Relaxed point defects in Y2O3 (Pnma)

Each is one defect in a periodic cell, named by the atoms that it adds and removes. Nearby atoms may have rearranged, and its site needn't be the most stable one. Unless it was free, the lattice is the bulk crystal's, which may come from another functional.

One O vacancy (O71Y48, charge +2), loosely relaxed in r2SCAN:
119
Lattice="5.9752 -9.9441 0 5.9752 9.9441 0 0 0 12.9259" pbc="T T T"
Y 4.418 -4.14 0.641
Y 4.417 5.797 0.641
Y 4.426 -0.824 0.68
Y 10.404 -0.827 0.698
Y 4.425 2.48 0.679
Y 10.404 2.483 0.696
O 6.814 -7.457 0.807
O 6.797 -4.125 0.799
O 0.839 -0.83 0.805
O 6.794 -0.814 0.82
O 6.793 2.471 0.82
O 6.797 5.78 0.799
O 3.129 -2.487 1.377
O 9.129 -2.484 1.432
O 3.12 0.828 1.358
O 3.131 4.143 1.378
O 9.13 4.14 1.432
O 9.129 0.828 1.457
Y 7.07 -5.785 2.55
Y 7.065 -2.477 2.541
Y 1.131 0.828 2.532
Y 7.065 4.133 2.54
Y 7.054 0.828 2.57
Y 7.07 7.441 2.55
O 5.202 -4.114 2.823
O 5.202 5.77 2.823
O 5.238 -7.466 2.851
O 5.196 -0.813 2.869
O 11.213 -0.821 2.852
O 5.195 2.47 2.868
O 8.196 -4.119 3.626
O 2.257 -0.859 3.615
O 8.197 -0.829 3.642
O 2.257 2.515 3.616
O 8.197 2.486 3.641
O 8.195 5.775 3.625
Y 4.072 -5.794 3.875
Y 4.082 -2.509 3.89
Y 10.047 -2.493 3.873
Y 10.06 0.829 3.882
Y 4.082 4.167 3.889
Y 4.049 0.828 3.984
O 6.15 -5.749 4.996
O 6.149 7.405 4.996
O 6.201 -9.116 5.124
O 6.073 -2.439 5.109
O 6.12 0.829 5.129
O 6.072 4.094 5.11
O 3.827 -4.173 5.642
O 9.84 -0.822 5.647
O 9.841 2.478 5.648
O 3.827 5.83 5.641
Y 7.345 -7.354 5.745
Y 1.37 -0.935 5.745
Y 7.416 -4.093 5.802
Y 7.469 -0.837 5.804
O 3.678 -0.696 5.827
O 3.677 2.349 5.829
Y 7.47 2.494 5.803
Y 7.416 5.749 5.803
Y 4.564 -5.8 7.12
Y 4.508 -2.484 7.122
Y 4.815 0.826 7.123
Y 10.561 0.828 7.103
Y 4.508 4.141 7.12
Y 4.564 7.457 7.121
O 8.124 -5.728 7.27
O 2.149 -2.561 7.27
O 8.163 -2.469 7.274
O 8.12 0.829 7.275
O 8.164 4.124 7.274
O 6.019 -7.512 7.708
O 6.019 9.168 7.708
O 5.807 -4.134 7.875
O 5.859 -0.894 7.927
O 5.857 2.549 7.928
O 5.808 5.789 7.874
Y 7.867 -4.099 9.01
Y 7.899 -0.825 9.038
O 3.519 0.829 8.979
Y 7.898 2.48 9.038
Y 7.868 5.756 9.011
Y 1.894 -0.938 9.128
Y 1.891 2.593 9.129
O 3.788 -5.854 9.287
O 3.742 -2.505 9.298
O 9.763 -2.436 9.287
O 9.763 0.828 9.281
O 3.742 4.161 9.297
O 6.718 -5.754 10.099
O 6.741 -2.473 10.1
O 0.725 0.827 10.064
O 6.703 0.827 10.072
O 6.74 4.129 10.099
O 6.718 7.412 10.099
Y 4.885 -0.859 10.346
Y 4.885 2.513 10.346
Y 4.862 -7.473 10.446
Y 4.883 -4.157 10.358
Y 10.835 -0.816 10.444
Y 4.884 5.814 10.358
O 2.775 -0.83 11.403
O 2.776 2.488 11.403
O 2.839 -4.162 11.518
O 8.815 -4.127 11.519
O 8.792 -0.811 11.514
O 8.792 2.466 11.514
O 5.138 -5.814 12.128
O 5.125 -2.449 12.091
O 5.09 0.827 12.071
O 11.11 0.827 12.139
O 5.125 4.106 12.09
O 5.139 7.471 12.129
Y 1.541 0.83 12.247
Y 7.524 -5.788 12.276
Y 1.55 -2.501 12.275
Y 7.519 -2.481 12.258
Y 7.492 0.828 12.26
Y 7.518 4.136 12.256

One Y vacancy (O72Y47, charge -3), loosely relaxed in r2SCAN:
119
Lattice="5.9752 -9.9441 0 5.9752 9.9441 0 0 0 12.9259" pbc="T T T"
Y 4.438 -4.14 0.644
Y 4.465 -0.84 0.612
Y 4.466 2.492 0.612
Y 4.436 5.797 0.644
O 6.728 -7.303 0.699
O 0.752 -0.984 0.698
Y 10.412 -0.841 0.674
Y 10.414 2.496 0.674
O 6.783 -4.127 0.773
O 6.812 -0.824 0.81
O 6.812 2.48 0.811
O 6.782 5.781 0.773
O 3.126 -2.474 1.294
O 9.068 -2.521 1.306
O 3.24 0.826 1.339
O 3.127 4.129 1.294
O 9.069 4.177 1.306
O 9.185 0.828 1.497
Y 7.069 -5.997 2.504
Y 7.047 -2.564 2.529
Y 7.049 4.219 2.531
Y 7.068 7.653 2.502
Y 7.048 0.828 2.679
O 5.138 -7.279 2.835
O 5.177 -4.114 2.832
O 11.114 -1.008 2.834
O 5.156 -0.823 2.816
O 5.156 2.48 2.817
O 5.177 5.768 2.832
O 8.171 -4.172 3.62
O 8.161 -0.932 3.615
Y 3.745 0.828 3.616
O 8.162 2.587 3.615
O 8.171 5.829 3.62
O 2.285 -0.988 3.723
O 2.284 2.643 3.724
Y 10.328 0.828 3.82
Y 4.035 -5.754 3.922
Y 4.07 -2.454 3.938
Y 10.012 -2.533 3.92
Y 4.068 4.11 3.94
O 6.24 0.828 4.997
O 6.107 -2.498 5.126
O 6.106 4.153 5.126
O 6.063 -5.804 5.194
O 6.064 7.459 5.194
O 6.064 -9.116 5.285
O 9.776 -0.839 5.648
O 9.776 2.493 5.648
O 3.795 -4.123 5.672
O 3.831 -0.829 5.701
O 3.83 2.484 5.703
O 3.794 5.779 5.671
Y 7.419 -7.455 5.828
Y 7.407 -4.161 5.8
Y 1.445 -0.833 5.828
Y 7.443 -0.832 5.784
Y 7.442 2.487 5.783
Y 7.408 5.814 5.8
Y 4.541 0.826 7.046
Y 4.554 -5.807 7.116
Y 4.551 -2.477 7.129
Y 10.517 0.826 7.109
Y 4.55 4.134 7.129
Y 4.555 7.464 7.116
O 8.13 -5.807 7.299
O 2.155 -2.482 7.298
O 8.14 -2.507 7.28
O 2.166 0.828 7.307
O 8.145 0.829 7.286
O 8.139 4.16 7.281
O 5.811 -7.465 7.925
O 5.811 -4.144 7.911
O 5.838 -0.821 7.883
O 5.836 2.476 7.883
O 5.811 5.799 7.911
O 5.813 9.12 7.927
Y 7.898 -4.143 9.026
Y 7.902 -0.825 9.016
Y 7.899 2.479 9.019
Y 7.899 5.799 9.026
Y 1.915 -0.807 9.071
Y 1.911 2.461 9.074
O 3.765 -5.821 9.294
O 3.768 -2.469 9.3
O 9.741 -2.469 9.294
O 3.78 0.829 9.281
O 9.734 0.828 9.32
O 3.768 4.122 9.301
O 6.761 -5.803 10.076
O 6.767 -2.473 10.073
O 0.769 0.826 10.148
O 6.777 0.826 10.087
O 6.766 4.13 10.073
O 6.761 7.459 10.076
Y 4.904 -4.154 10.344
Y 4.913 -0.823 10.339
Y 4.917 2.478 10.342
Y 4.904 5.809 10.344
Y 4.913 -7.467 10.378
Y 10.885 -0.822 10.377
O 2.827 -4.154 11.441
O 8.803 -4.135 11.441
O 2.846 -0.799 11.533
O 8.82 -0.817 11.529
O 2.847 2.456 11.534
O 8.821 2.472 11.528
O 5.112 -5.755 12.051
O 5.164 -2.491 12.07
O 5.194 0.826 12.071
O 5.165 4.146 12.072
O 5.112 7.41 12.051
Y 7.541 -5.792 12.233
Y 1.566 -2.496 12.234
O 11.11 0.827 12.157
Y 7.552 -2.488 12.26
Y 7.531 0.829 12.291
Y 7.552 4.141 12.26
Y 1.531 0.829 12.536

One interstitial O atom (O73Y48, charge -2), loosely relaxed in r2SCAN:
121
Lattice="5.9752 -9.9441 0 5.9752 9.9441 0 0 0 12.9259" pbc="T T T"
Y 4.434 -4.129 0.697
Y 4.471 -0.832 0.723
Y 10.454 -0.828 0.732
Y 4.433 2.48 0.689
Y 10.409 2.491 0.673
Y 4.448 5.794 0.688
O 6.844 -7.391 0.833
O 6.833 -4.11 0.83
O 6.835 2.433 0.821
O 0.887 -0.818 0.862
O 6.85 -0.824 0.867
O 6.846 5.754 0.85
O 3.162 -2.48 1.502
O 3.165 0.826 1.49
O 3.217 4.144 1.537
O 9.167 4.143 1.502
O 9.23 -2.491 1.58
O 9.242 0.834 1.589
Y 7.076 -5.804 2.546
Y 7.104 -2.488 2.54
Y 7.111 0.835 2.525
Y 1.112 0.827 2.589
Y 7.066 4.148 2.559
Y 7.08 7.46 2.594
O 5.252 -7.445 2.868
O 5.232 -4.137 2.859
O 5.239 -0.829 2.869
O 11.26 -0.828 2.916
O 5.236 2.475 2.859
O 5.253 5.794 2.885
O 8.19 -4.155 3.644
O 2.218 2.488 3.642
O 8.19 2.506 3.638
O 8.197 5.794 3.646
O 2.243 -0.826 3.674
O 8.205 -0.828 3.652
Y 4.069 -5.801 3.878
Y 4.095 -2.485 3.908
Y 10.065 -2.486 3.896
Y 4.094 0.829 3.911
Y 10.06 0.835 3.887
Y 4.063 4.141 3.872
O 6.124 -9.126 5.075
O 6.112 -5.81 5.074
O 6.139 -2.474 5.08
O 6.135 0.813 5.085
O 6.115 4.155 5.064
O 6.136 7.466 5.072
O 3.829 -4.116 5.64
O 3.826 2.46 5.636
O 3.86 -0.835 5.681
O 9.786 -0.835 5.672
O 9.778 2.471 5.653
O 3.799 5.825 5.663
Y 7.409 -7.474 5.792
Y 7.392 -4.148 5.783
Y 1.442 -0.828 5.828
Y 7.438 -0.831 5.768
Y 7.393 2.491 5.786
Y 7.412 5.812 5.8
Y 4.55 -5.812 7.081
Y 4.552 -2.492 7.137
Y 4.556 0.831 7.131
Y 10.51 0.819 7.124
Y 4.55 4.155 7.077
Y 4.532 7.469 7.141
O 8.155 -5.865 7.228
O 8.155 4.202 7.231
O 2.181 -2.471 7.276
O 8.118 -2.478 7.302
O 2.181 0.805 7.268
O 8.126 0.826 7.281
O 5.877 -4.178 7.728
O 5.875 2.526 7.703
O 5.844 -7.489 7.778
O 5.844 5.827 7.791
O 5.852 9.114 7.816
O 5.806 -0.831 7.99
Y 7.879 -4.271 8.925
Y 7.885 2.608 8.93
Y 1.889 -0.835 9.042
Y 7.849 -0.8 8.967
Y 1.907 2.416 8.979
Y 7.876 5.854 8.994
O 3.76 -5.863 9.28
O 3.757 -2.541 9.303
O 9.705 0.786 9.342
O 3.748 0.9 9.298
O 3.759 4.205 9.286
O 9.7 -2.458 9.354
O 6.734 -6.038 10.069
O 0.75 0.806 10.07
O 6.739 4.307 10.072
O 6.727 7.466 10.073
O 6.707 1.476 10.192
O 6.754 -3.325 10.348
Y 4.905 -7.5 10.401
Y 4.832 -4.219 10.442
Y 4.793 -0.811 10.442
Y 4.86 2.561 10.432
Y 4.906 5.836 10.421
Y 10.862 -0.834 10.461
O 6.874 -0.887 10.819
O 2.71 -0.821 11.45
O 2.813 -4.17 11.586
O 2.844 2.523 11.611
O 9.004 -4.155 11.749
O 8.947 2.48 11.694
O 9.132 -0.822 11.874
O 5.168 -5.766 12.146
Y 7.515 -5.732 12.211
O 5.015 -2.467 12.189
Y 7.547 -2.444 12.202
O 5.042 0.812 12.177
Y 7.514 0.762 12.156
O 11.237 0.87 12.166
O 5.201 4.104 12.153
O 5.269 7.429 12.173
Y 1.571 -2.5 12.3
Y 1.571 0.859 12.292
Y 7.529 4.091 12.255

One interstitial O atom (O73Y48, charge -1, atomic moments summing to 0.9 μB), loosely relaxed in r2SCAN:
121
Lattice="5.9752 -9.9441 0 5.9752 9.9441 0 0 0 12.9259" pbc="T T T"
Y 4.441 -4.139 0.701
Y 4.465 -0.833 0.702
Y 10.448 -0.829 0.723
Y 4.441 2.472 0.688
Y 10.416 2.488 0.68
Y 4.443 5.791 0.681
O 6.837 -7.428 0.849
O 6.833 -4.105 0.836
O 6.834 2.428 0.823
O 0.873 -0.833 0.854
O 6.845 -0.831 0.861
O 6.84 5.773 0.851
O 9.13 4.141 1.44
O 3.174 -2.484 1.489
O 9.205 -2.496 1.54
O 3.164 0.82 1.467
O 3.171 4.137 1.459
O 9.217 0.835 1.556
Y 7.067 -5.811 2.575
Y 7.099 -2.495 2.572
Y 1.11 0.826 2.588
Y 7.1 0.835 2.55
Y 7.066 4.149 2.573
Y 7.086 7.456 2.591
O 5.237 -7.44 2.868
O 5.226 -4.157 2.858
O 5.231 -0.828 2.857
O 11.247 -0.835 2.908
O 5.229 2.491 2.854
O 5.238 5.785 2.872
O 8.202 -4.17 3.647
O 8.217 -0.826 3.644
O 2.226 2.486 3.648
O 8.197 2.508 3.648
O 2.243 -0.828 3.664
O 8.2 5.787 3.651
Y 4.073 -5.806 3.908
Y 4.092 -2.488 3.905
Y 10.067 -2.493 3.907
Y 4.096 0.827 3.907
Y 10.069 0.833 3.897
Y 4.069 4.141 3.897
O 6.158 -2.48 5.035
O 6.139 -9.116 5.075
O 6.124 -5.812 5.081
O 6.146 0.819 5.06
O 6.121 4.152 5.083
O 6.142 7.456 5.074
O 3.827 2.464 5.648
O 3.829 -4.125 5.652
O 3.855 -0.835 5.674
O 9.801 -0.828 5.664
O 9.79 2.48 5.668
O 3.813 5.81 5.669
Y 7.422 -7.467 5.814
Y 7.4 -4.145 5.802
Y 1.445 -0.829 5.812
Y 7.442 -0.832 5.753
Y 7.4 2.487 5.808
Y 7.42 5.806 5.82
Y 4.567 -5.806 7.111
Y 4.541 -2.497 7.138
Y 4.546 0.836 7.132
Y 10.515 0.827 7.131
Y 4.567 4.146 7.103
Y 4.538 7.462 7.135
O 8.163 -5.841 7.264
O 2.17 -2.473 7.281
O 8.131 -2.469 7.279
O 2.17 0.813 7.277
O 8.133 0.813 7.275
O 8.163 4.179 7.268
O 5.886 -4.163 7.747
O 5.877 2.506 7.754
O 5.837 5.817 7.846
O 5.838 9.115 7.839
O 5.838 -7.476 7.851
O 5.789 -0.832 7.961
Y 7.819 -0.824 8.918
Y 7.911 -4.24 8.963
Y 1.848 -0.831 9.018
Y 1.921 2.449 9.032
Y 7.914 2.575 8.976
Y 7.895 5.832 9.039
O 3.78 -5.828 9.302
O 3.744 -2.548 9.299
O 9.709 -2.468 9.342
O 9.711 0.803 9.338
O 3.74 0.896 9.296
O 3.776 4.175 9.302
O 6.764 -5.872 10.092
O 0.753 0.826 10.086
O 6.732 1.242 10.131
O 6.757 4.208 10.088
O 6.724 7.461 10.085
O 6.74 -2.929 10.156
Y 4.911 -7.479 10.395
Y 4.884 -4.182 10.438
Y 4.723 -0.819 10.402
Y 4.899 2.528 10.42
Y 4.912 5.819 10.402
Y 10.84 -0.83 10.45
O 6.821 -0.868 10.811
O 2.811 -4.162 11.531
O 2.737 -0.831 11.488
O 2.829 2.503 11.552
O 8.911 2.481 11.643
O 8.926 -4.149 11.67
O 9.093 -0.827 11.86
O 5.182 -5.775 12.143
O 5.191 4.111 12.146
O 5.063 -2.503 12.168
O 5.071 0.828 12.155
Y 7.546 0.787 12.234
O 11.212 0.87 12.158
O 5.236 7.418 12.159
Y 7.548 -5.775 12.284
Y 1.555 -2.506 12.292
Y 7.565 -2.456 12.264
Y 1.561 0.845 12.296
Y 7.548 4.112 12.286

One interstitial Y atom (O72Y49, charge +3), loosely relaxed in r2SCAN:
121
Lattice="5.9752 -9.9441 0 5.9752 9.9441 0 0 0 12.9259" pbc="T T T"
Y 10.72 -0.829 0.118
Y 4.509 -7.375 0.612
Y 4.406 -4.132 0.643
Y 4.405 2.472 0.643
Y 4.507 5.717 0.611
O 0.849 -0.83 0.747
Y 4.405 -0.829 0.689
O 6.827 -7.443 0.812
O 6.827 5.785 0.812
O 6.76 -4.18 0.901
O 6.76 2.522 0.9
O 9.189 -2.562 0.982
O 6.842 -0.829 0.991
O 9.19 0.904 0.976
O 3.077 -2.479 1.355
O 3.076 0.819 1.354
O 3.177 4.145 1.459
O 9.151 4.14 1.46
Y 8.785 -0.827 1.936
Y 1.03 0.839 2.467
Y 7.008 7.446 2.47
Y 7.102 -5.84 2.556
Y 7.102 4.179 2.556
O 10.931 -0.828 2.713
O 5.2 -7.484 2.838
O 5.2 5.825 2.838
O 5.069 -4.081 2.878
Y 6.7 -2.65 2.863
O 5.043 -0.829 2.898
Y 6.696 0.99 2.864
O 5.068 2.423 2.877
O 2.075 -0.828 3.627
O 2.157 2.415 3.627
O 8.134 5.868 3.627
O 8.173 -4.087 3.652
O 8.172 2.425 3.652
O 7.97 -0.828 3.794
Y 4.073 -5.767 3.908
Y 4.073 4.108 3.909
Y 3.852 -2.459 3.963
Y 3.852 0.8 3.961
Y 10.129 -2.606 4.12
Y 10.13 0.949 4.12
O 6.128 -5.788 5.019
O 6.128 4.129 5.018
O 6.072 -9.115 5.147
O 6.063 -2.514 5.086
O 6.063 0.855 5.088
O 6.072 7.456 5.144
O 3.769 -4.16 5.64
O 3.737 -0.829 5.644
O 3.769 2.501 5.64
O 9.766 -0.829 5.674
O 9.787 2.517 5.685
O 3.812 5.769 5.684
Y 7.383 -7.442 5.831
Y 7.383 5.785 5.83
Y 7.397 -4.16 5.877
Y 1.384 -0.83 5.875
Y 7.397 2.502 5.877
Y 7.36 -0.83 5.958
Y 4.526 -5.782 7.134
Y 4.545 -2.497 7.114
Y 4.546 0.837 7.113
Y 4.526 4.124 7.133
Y 10.5 0.847 7.17
Y 4.524 7.438 7.168
O 8.121 -5.81 7.285
O 2.167 -2.494 7.271
O 8.147 -2.506 7.31
O 2.168 0.836 7.271
O 8.147 0.847 7.31
O 8.121 4.151 7.285
O 5.842 -4.143 7.846
O 5.85 -0.83 7.809
O 5.841 2.484 7.847
O 5.81 -7.446 7.885
O 5.809 5.787 7.885
O 5.809 9.114 7.89
Y 2.059 -0.83 9.015
Y 1.928 2.484 9.003
Y 7.904 5.802 9.003
Y 7.892 -4.156 9.066
Y 7.927 -0.83 9.11
Y 7.892 2.497 9.068
O 3.767 -5.769 9.283
O 3.804 -2.474 9.298
O 9.775 -2.48 9.296
O 3.803 0.816 9.298
O 9.775 0.82 9.297
O 3.766 4.111 9.284
O 0.876 0.791 10.019
O 6.851 7.494 10.02
O 6.751 -5.824 10.088
O 6.751 -2.484 10.093
Y 11.047 -0.83 10.079
O 6.749 0.823 10.091
O 6.75 4.167 10.087
Y 4.929 -7.426 10.31
Y 4.928 5.767 10.31
Y 4.909 -4.137 10.352
Y 4.952 -0.83 10.397
Y 4.91 2.478 10.353
O 8.785 -4.166 11.447
O 8.783 2.507 11.444
O 2.888 -4.175 11.539
O 2.905 -0.829 11.51
O 8.818 -0.83 11.517
O 2.888 2.517 11.538
O 11.271 0.924 11.975
O 5.296 7.361 11.976
O 5.163 -5.771 12.093
O 5.163 4.112 12.094
Y 1.664 -2.509 12.198
O 5.18 -2.461 12.156
O 5.179 0.802 12.155
Y 1.663 0.851 12.199
Y 7.523 -5.793 12.257
Y 7.529 -2.538 12.267
Y 7.528 0.879 12.265
Y 7.523 4.134 12.255

O in place of one Y atom (O73Y47, charge +1, atomic moments summing to 1.7 μB), loosely relaxed in r2SCAN:
120
Lattice="5.9752 -9.9441 0 5.9752 9.9441 0 0 0 12.9259" pbc="T T T"
Y 4.392 -4.107 0.652
Y 10.371 -0.879 0.688
Y 4.514 -0.812 0.69
Y 4.513 2.471 0.69
Y 10.371 2.538 0.688
Y 4.392 5.764 0.652
O 6.707 -7.36 0.842
O 6.766 -4.139 0.773
O 0.731 -0.926 0.842
O 6.833 -0.836 0.818
O 6.833 2.493 0.818
O 6.766 5.798 0.772
O 3.104 -2.431 1.331
O 3.103 4.089 1.332
O 9.083 -2.528 1.367
O 9.138 0.829 1.404
O 9.082 4.186 1.367
O 3.383 0.829 1.601
Y 1.274 0.829 2.123
Y 7.017 -5.819 2.602
Y 7.058 -2.499 2.559
Y 7.105 0.829 2.609
Y 7.057 4.158 2.558
Y 7.018 7.477 2.603
O 5.191 -4.117 2.83
O 5.191 5.776 2.83
O 5.163 -7.408 2.862
O 5.254 -0.877 2.86
O 11.138 -0.879 2.863
O 5.254 2.534 2.86
O 8.193 -4.15 3.638
O 8.197 -0.858 3.631
O 2.201 -0.815 3.602
O 2.2 2.473 3.601
O 8.196 2.516 3.631
O 8.193 5.807 3.638
Y 4.056 -5.785 3.925
Y 4.076 -2.475 3.921
Y 10.031 -2.501 3.926
Y 4.06 0.829 3.875
Y 10.141 0.829 3.906
Y 4.077 4.134 3.92
O 6.127 -5.782 5.06
O 6.108 -2.496 5.134
O 6.142 0.829 5.056
O 6.109 4.154 5.134
O 6.126 7.44 5.061
O 6.03 -9.115 5.226
O 3.811 -0.833 5.645
O 3.81 2.492 5.644
Y 7.388 -7.468 5.747
O 3.813 -4.138 5.673
O 9.772 -0.868 5.674
Y 1.413 -0.818 5.747
O 9.772 2.526 5.673
O 3.813 5.796 5.673
Y 7.424 -4.146 5.82
Y 7.424 -0.83 5.805
Y 7.424 2.487 5.805
Y 7.423 5.805 5.82
Y 4.521 -5.787 7.141
Y 4.541 -2.48 7.125
Y 4.539 0.829 7.08
Y 10.519 0.829 7.107
Y 4.542 4.138 7.125
Y 4.521 7.445 7.141
O 2.158 0.829 7.242
O 8.12 -5.808 7.286
O 2.145 -2.478 7.286
O 8.121 -2.5 7.306
O 8.132 0.829 7.277
O 8.121 4.158 7.305
O 5.807 -7.442 7.88
O 5.811 -0.818 7.913
O 5.812 2.477 7.913
O 5.806 9.1 7.881
O 5.777 -4.135 7.97
O 5.777 5.793 7.97
Y 1.889 -0.815 8.929
Y 1.89 2.473 8.929
Y 7.93 -0.829 9.006
Y 7.931 2.486 9.005
Y 7.85 -4.164 9.06
Y 7.85 5.821 9.061
O 3.747 -5.789 9.319
O 9.722 -2.497 9.319
O 3.727 -2.387 9.342
O 3.762 0.829 9.268
O 9.722 0.829 9.297
O 3.727 4.045 9.341
O 0.641 0.829 9.974
O 6.784 -5.895 10.122
O 6.763 -2.466 10.108
O 6.792 0.83 10.082
O 6.763 4.123 10.108
O 6.784 7.553 10.122
Y 5.007 -0.791 10.278
Y 5.006 2.449 10.278
Y 4.923 -7.438 10.352
Y 4.85 -4.106 10.366
Y 10.899 -0.848 10.352
Y 4.85 5.764 10.366
O 8.764 -4.207 11.504
O 2.789 -4.079 11.503
O 8.849 -0.832 11.555
O 2.826 -0.397 11.554
O 2.826 2.055 11.554
O 8.85 2.49 11.556
O 2.141 0.829 11.848
O 5.117 -5.747 12.084
O 5.07 -2.403 12.064
O 5.209 0.829 12.1
O 10.937 0.829 12.055
O 5.071 4.061 12.063
O 5.117 7.405 12.085
Y 7.446 -5.875 12.327
Y 7.541 -2.51 12.27
Y 1.471 -2.412 12.327
Y 7.566 0.829 12.292
Y 7.541 4.168 12.27

O in place of one Y atom (O73Y47, charge -1), loosely relaxed in r2SCAN:
120
Lattice="5.9752 -9.9441 0 5.9752 9.9441 0 0 0 12.9259" pbc="T T T"
Y 4.423 -4.139 0.632
Y 4.464 -0.853 0.631
Y 4.523 2.562 0.633
Y 4.431 5.824 0.644
O 6.717 -7.261 0.663
O 0.782 -0.938 0.706
Y 10.436 -0.837 0.683
Y 10.402 2.505 0.667
O 6.794 -4.149 0.788
O 6.802 -0.816 0.812
O 6.823 2.504 0.805
O 6.784 5.807 0.772
O 3.142 -2.462 1.334
O 9.069 -2.505 1.328
O 9.067 4.177 1.3
O 3.028 0.978 1.368
O 3.184 4.126 1.425
O 9.169 0.825 1.462
Y 6.997 -5.897 2.461
Y 7.065 -2.533 2.545
O 2.097 1.061 2.52
Y 7.086 4.217 2.513
Y 7.082 7.644 2.512
Y 7.11 0.841 2.612
O 5.146 -7.311 2.811
O 5.201 -4.181 2.806
O 11.133 -1.011 2.838
O 5.171 -0.842 2.813
O 5.183 2.422 2.822
O 5.208 5.774 2.838
O 2.311 2.246 3.388
O 8.182 -4.225 3.594
O 8.179 -0.901 3.612
O 8.175 2.562 3.614
O 8.194 5.777 3.622
O 2.346 -1.165 3.832
Y 10.338 0.807 3.823
Y 4.039 -5.813 3.921
Y 4.086 -2.56 3.925
Y 10.029 -2.531 3.931
Y 4.111 4.13 3.852
Y 4.076 0.712 3.992
O 6.186 -5.864 5.036
O 6.167 0.828 5.01
O 6.145 -2.504 5.059
O 6.071 4.135 5.108
O 6.041 7.441 5.205
O 6.073 -9.149 5.269
O 3.698 2.477 5.581
O 3.774 5.776 5.649
O 3.839 -4.147 5.667
O 3.907 -0.778 5.747
O 9.765 -0.835 5.65
O 9.785 2.502 5.65
Y 7.415 -4.175 5.776
Y 1.441 -0.867 5.83
Y 7.445 -0.835 5.777
Y 7.428 2.486 5.784
Y 7.398 5.803 5.781
Y 7.345 -7.503 5.933
Y 4.52 -5.804 7.127
Y 4.548 -2.471 7.142
Y 10.486 0.818 7.103
Y 4.518 4.143 7.095
Y 4.535 7.46 7.115
Y 4.532 0.836 7.183
O 8.125 -5.804 7.298
O 2.161 -2.503 7.277
O 8.104 -2.49 7.274
O 2.173 0.799 7.338
O 8.102 0.825 7.279
O 8.12 4.156 7.265
O 5.844 -7.463 7.838
O 5.814 2.498 7.846
O 5.793 -4.148 7.896
O 5.782 5.789 7.898
O 5.78 9.117 7.942
O 5.788 -0.811 7.966
Y 7.872 -4.136 9.004
Y 7.857 -0.826 9.039
Y 7.865 2.487 9.016
Y 7.864 5.806 9.012
Y 1.882 -0.806 9.064
Y 1.916 2.478 9.107
O 3.744 -5.817 9.277
O 3.74 -2.454 9.306
O 9.706 -2.475 9.291
O 3.763 0.854 9.33
O 9.705 0.855 9.299
O 3.755 4.133 9.3
O 6.733 -5.798 10.064
O 6.732 -2.496 10.093
O 0.739 0.843 10.143
O 6.711 0.856 10.125
O 6.739 4.138 10.079
O 6.734 7.459 10.073
Y 4.884 -4.143 10.338
Y 4.882 5.822 10.341
Y 4.868 -7.453 10.379
Y 4.874 -0.818 10.367
Y 10.846 -0.82 10.36
Y 4.886 2.508 10.375
O 2.824 -4.132 11.446
O 8.819 -4.124 11.482
O 8.77 -0.807 11.474
O 2.804 2.482 11.498
O 8.802 2.481 11.511
O 2.825 -0.776 11.551
O 5.088 -5.737 12.037
O 5.15 -2.448 12.122
O 11.076 0.834 12.14
O 5.149 4.149 12.102
O 5.102 7.446 12.062
Y 7.517 -5.767 12.201
Y 1.545 -2.48 12.233
O 5.109 0.851 12.176
Y 7.557 4.162 12.249
Y 7.549 -2.477 12.269
Y 7.524 0.839 12.284
Y 1.436 0.856 12.418
